Relaxed structures from a DFT study of these cases:
- solid Fe(tmeda)(hfac)2; molecular crystal, 4 formula units per primitive cell
- gaseous Fe(tmeda)(hfac)2; 4 formula units per primitive cell

They can include metastable forms, forms that only their symmetry keeps from distorting, and reference structures, such as a clean host or a free molecule. Many lattices were held, and may come from another functional.

The crystal (FeC16H18N2O4F12, net moment 16 μB), relaxed in rev-vdW-DF2 with the lattice free:
{"group": "P2_1/c", "cell": {"a": 13.034, "b": 10.335, "c": 18.076, "beta": 115.47}, "sites": [["C", "4e", 0.0261, 0.528, 0.1198], ["C", "4e", 0.0664, 0.1492, 0.7141], ["C", "4e", 0.1031, 0.1357, 0.9452], ["C", "4e", 0.1469, 0.1715, 0.0357], ["C", "4e", 0.1791, 0.5491, 0.2574], ["C", "4e", 0.185, 0.0737, 0.0952], ["C", "4e", 0.2246, 0.7042, 0.99], ["C", "4e", 0.2374, 0.1038, 0.1786], ["C", "4e", 0.2638, 0.5732, 0.0333], ["C", "4e", 0.2665, 0.505, 0.7416], ["C", "4e", 0.2951, 0.0046, 0.8149], ["C", "4e", 0.3276, 0.0085, 0.5075], ["C", "4e", 0.3791, 0.1204, 0.5517], ["C", "4e", 0.4153, 0.5975, 0.2581], ["C", "4e", 0.4464, 0.2077, 0.5198], ["C", "4e", 0.4636, 0.1125, 0.8192], ["F", "4e", 0.0112, 0.6572, 0.5972], ["F", "4e", 0.1215, 0.0094, 0.9325], ["F", "4e", 0.1247, 0.7429, 0.9899], ["F", "4e", 0.1553, 0.21, 0.9087], ["F", "4e", 0.1969, 0.0005, 0.2809], ["F", "4e", 0.2104, 0.704, 0.9108], ["F", "4e", 0.2545, 0.6255, 0.708], ["F", "4e", 0.3034, 0.7022, 0.5306], ["F", "4e", 0.3753, 0.0045, 0.3009], ["F", "4e", 0.4067, 0.1679, 0.0094], ["F", "4e", 0.4415, 0.7129, 0.9256], ["F", "4e", 0.4422, 0.1674, 0.4468], ["Fe", "4e", 0.2501, 0.1153, 0.6528], ["H", "4e", 0.0003, 0.1124, 0.7318], ["H", "4e", 0.0131, 0.5386, 0.9322], ["H", "4e", 0.027, 0.2173, 0.6629], ["H", "4e", 0.0397, 0.063, 0.3615], ["H", "4e", 0.0619, 0.6102, 0.1006], ["H", "4e", 0.1281, 0.5683, 0.292], ["H", "4e", 0.1314, 0.201, 0.766], ["H", "4e", 0.1751, 0.5272, 0.5762], ["H", "4e", 0.1886, 0.6418, 0.231], ["H", "4e", 0.2856, 0.0985, 0.8401], ["H", "4e", 0.3372, 0.562, 0.3675], ["H", "4e", 0.3384, 0.5165, 0.9528], ["H", "4e", 0.3475, 0.6677, 0.2266], ["H", "4e", 0.4312, 0.206, 0.8285], ["H", "4e", 0.4601, 0.5791, 0.2197], ["H", "4e", 0.476, 0.6386, 0.3172], ["H", "4e", 0.4822, 0.5687, 0.6206], ["H", "4e", 0.4851, 0.6279, 0.715], ["N", "4e", 0.1176, 0.0409, 0.6881], ["N", "4e", 0.3677, 0.0259, 0.7712], ["O", "4e", 0.1467, 0.2069, 0.5489], ["O", "4e", 0.2378, 0.5558, 0.093], ["O", "4e", 0.2631, 0.2166, 0.2112], ["O", "4e", 0.3768, 0.1608, 0.6174]]}

A free molecule (16 C, 12 F, 1 Fe, 18 H, 2 N and 4 O atoms, net moment 4 μB), relaxed in rev-vdW-DF2:
53
pbc="F F F"
H 2.067 -0.08 -3.858
H -2.966 3.19 -0.429
H 3.206 -0.424 0.327
H 2.477 -2.006 0.675
H 3.526 -1.216 1.906
H 2.792 0.762 3.053
H 1.175 1.466 2.68
H 2.477 1.55 1.468
H -1.968 -3.614 0.877
H -0.677 -3.188 -0.308
H -2.247 -2.348 -0.369
H -2.857 -0.784 1.337
H -1.769 -0.442 2.7
H -2.583 -2.043 2.587
H 0.277 -0.512 3.301
H 1.663 -1.622 3.401
H 0.72 -2.935 1.451
H -0.347 -2.93 2.874
F 0.91 3.28 -2.915
F 2.936 3.075 -2.089
F 2.472 2.257 -4.075
F 1.855 -2.4 -4.344
F 0.203 -3.227 -3.155
F 2.274 -3.451 -2.46
F -2.447 4.446 1.524
F -2.135 2.97 3.123
F -0.409 3.94 2.173
F -2.274 1.435 -3.585
F -3.926 0.348 -2.628
F -3.859 2.542 -2.54
O 1.111 1.275 -0.96
O 0.819 -1.481 -1.088
O -0.777 1.335 1.289
O -1.552 0.251 -1.144
C 1.682 -0.086 -2.842
C -2.33 2.328 -0.249
C 1.566 1.125 -2.142
C 1.282 -1.295 -2.269
C -1.566 2.275 0.918
C -2.268 1.305 -1.207
C 1.976 2.436 -2.819
C 1.406 -2.591 -3.075
C -1.646 3.423 1.928
C -3.09 1.419 -2.495
C 2.766 -1.046 1.118
C 2.036 0.932 2.262
C -1.498 -2.792 0.301
C -2.109 -1.224 2.012
C 0.919 -1.181 2.707
C 0.085 -2.29 2.077
N 1.591 -0.35 1.68
N -0.985 -1.745 1.209
Fe 0.018 -0.061 0.083

A free molecule (16 C, 12 F, 1 Fe, 18 H, 2 N and 4 O atoms, net moment 4 μB), relaxed in rev-vdW-DF2:
53
pbc="F F F"
H 2.047 3.86 -0.726
H 0.147 -2.36 -3.745
H -1.404 2.593 1.345
H -0.635 1.704 2.677
H -2.404 2.028 2.723
H -3.895 0.919 1.207
H -3.241 -0.244 -0.005
H -2.897 1.496 -0.172
H 1.857 -2.312 2.946
H 2.031 -0.582 2.469
H 2.355 -1.866 1.277
H 0.56 -3.17 0.375
H -1.118 -2.902 0.895
H 0.067 -3.625 2.039
H -2.42 -1.438 1.732
H -2.575 -0.355 3.133
H -0.047 -0.248 3.295
H -0.701 -1.884 3.541
F -1.117 3.858 -2.597
F 0.996 4.432 -2.78
F 0.271 2.59 -3.734
F 3.545 3.835 1.119
F 3.831 1.758 1.776
F 2.396 3.051 2.82
F -2.162 -2.89 -3.938
F -2.846 -3.359 -1.902
F -3.328 -1.414 -2.801
F 3.164 -0.243 -3.264
F 3.542 -2.201 -2.343
F 2.453 -2.075 -4.248
O -0.297 1.533 -1.218
O 1.196 1.19 1.1
O -1.278 -1.246 -0.932
O 1.448 -0.746 -1.127
C 1.47 2.971 -0.487
C 0.129 -1.877 -2.772
C 0.448 2.558 -1.356
C 1.776 2.248 0.667
C -1.081 -1.773 -2.084
C 1.317 -1.351 -2.241
C 0.158 3.369 -2.624
C 2.899 2.734 1.587
C -2.353 -2.361 -2.7
C 2.621 -1.47 -3.038
C -1.545 1.78 2.07
C -3.037 0.679 0.549
C 1.723 -1.577 2.128
C -0.074 -2.886 1.227
C -1.923 -0.621 2.276
C -0.563 -1.079 2.79
N -1.8 0.521 1.341
N 0.313 -1.537 1.687
Fe -0.021 -0.014 0.042
